Relaxed crystal structures

Ra2MgUO6 (Fm-3m), relaxed in r2SCAN:
{"group": "Fm-3m", "cell": {"a": 8.503}, "sites": [["Ra", "8c", 0.25, 0.25, 0.25], ["Mg", "4a", 0, 0, 0], ["U", "4b", 0.5, 0.5, 0.5], ["O", "24e", 0.2538, 0, 0]]}

Ra2MgPoO6 (Fm-3m), relaxed in r2SCAN:
{"group": "Fm-3m", "cell": {"a": 8.423}, "sites": [["Ra", "8c", 0.25, 0.25, 0.25], ["Mg", "4a", 0, 0, 0], ["Po", "4b", 0.5, 0.5, 0.5], ["O", "24e", 0.2556, 0, 0]]}

Ba2MgUO6 (Fm-3m), relaxed in HSE06:
{"group": "Fm-3m", "cell": {"a": 8.372}, "sites": [["Ba", "8c", 0.25, 0.25, 0.25], ["Mg", "4a", 0, 0, 0], ["U", "4b", 0.5, 0.5, 0.5], ["O", "24e", 0.2533, 0, 0]]}

Ra2MgUO6 (Fm-3m), relaxed in HSE06:
{"group": "Fm-3m", "cell": {"a": 8.481}, "sites": [["Ra", "8c", 0.25, 0.25, 0.25], ["Mg", "4a", 0, 0, 0], ["U", "4b", 0.5, 0.5, 0.5], ["O", "24e", 0.2554, 0, 0]]}

Ra2MgUO6 (R-3m), relaxed in r2SCAN:
{"group": "R-3m", "cell": {"a": 6.071, "c": 30.095}, "sites": [["Ra", "6c", 0, 0, 0.1261], ["Ra", "6c", 0, 0, 0.2809], ["Mg", "6c", 0, 0, 0.4038], ["U", "3a", 0, 0, 0], ["U", "3b", 0, 0, 0.5], ["O", "18h", 0.1545, 0.8455, 0.457], ["O", "18h", 0.1714, 0.8286, 0.6265]]}

Ra2MgUO6 (P63mc), relaxed in r2SCAN:
{"group": "P6_3mc", "cell": {"a": 6.067, "c": 10.117}, "sites": [["Ra", "2a", 0, 0, 0], ["Ra", "2b", "1/3", "2/3", 0.2874], ["Mg", "2b", "1/3", "2/3", 0.9424], ["U", "2b", "1/3", "2/3", 0.658], ["O", "6c", 0.1825, 0.8175, 0.7892], ["O", "6c", 0.4988, 0.5012, 0.541]]}
